Relaxed crystal structures

Nb36N37 (P-6m2), no spin, relaxed in r2SCAN:
{"group": "P-6m2", "cell": {"a": 8.968, "c": 11.179}, "sites": [["N", "1a", 0, 0, 0], ["Nb", "3j", 0.1197, 0.8803, 0], ["Nb", "3j", 0.4444, 0.5556, 0], ["Nb", "3j", 0.7766, 0.2234, 0], ["Nb", "3k", 0.1112, 0.8888, 0.5], ["Nb", "3k", 0.4444, 0.5556, 0.5], ["Nb", "3k", 0.7778, 0.2222, 0.5], ["Nb", "2g", 0, 0, 0.2478], ["Nb", "2h", "1/3", "2/3", 0.2521], ["Nb", "2i", "2/3", "1/3", 0.251], ["Nb", "12o", 0.3353, 0.0014, 0.2521], ["N", "6n", 0.2242, 0.7758, 0.1272], ["N", "6n", 0.5562, 0.4438, 0.1257], ["N", "6n", 0.8802, 0.1198, 0.1324], ["N", "6n", 0.2223, 0.7777, 0.376], ["N", "6n", 0.5558, 0.4442, 0.3761], ["N", "6n", 0.8892, 0.1108, 0.3754]]}

Nb36N35S (P-3m1), no spin, relaxed in r2SCAN:
{"group": "P-3m1", "cell": {"a": 8.943, "c": 11.224}, "sites": [["S", "1a", 0, 0, 0], ["N", "2d", "1/3", "2/3", -0.0005], ["N", "6g", 0.3346, 0, 0], ["N", "1b", 0, 0, 0.5], ["N", "2d", "1/3", "2/3", 0.5002], ["N", "6h", 0.3337, 0, 0.5], ["N", "2c", 0, 0, 0.2544], ["N", "2d", "1/3", "2/3", 0.2508], ["N", "2d", "1/3", "2/3", 0.7502], ["N", "12j", 0.3364, 0.0013, 0.2517], ["Nb", "6i", 0.1172, 0.8828, 0.1325], ["Nb", "6i", 0.4446, 0.5554, 0.1251], ["Nb", "6i", 0.7777, 0.2223, 0.1251], ["Nb", "6i", 0.2226, 0.7774, 0.3758], ["Nb", "6i", 0.5557, 0.4443, 0.3756], ["Nb", "6i", 0.8889, 0.1111, 0.3762]]}

NbN (P63/mmc), relaxed in PBEsol:
{"group": "P6_3/mmc", "cell": {"a": 2.959, "c": 5.506}, "sites": [["Nb", "2c", "1/3", "2/3", 0.25], ["N", "2a", 0, 0, 0]]}
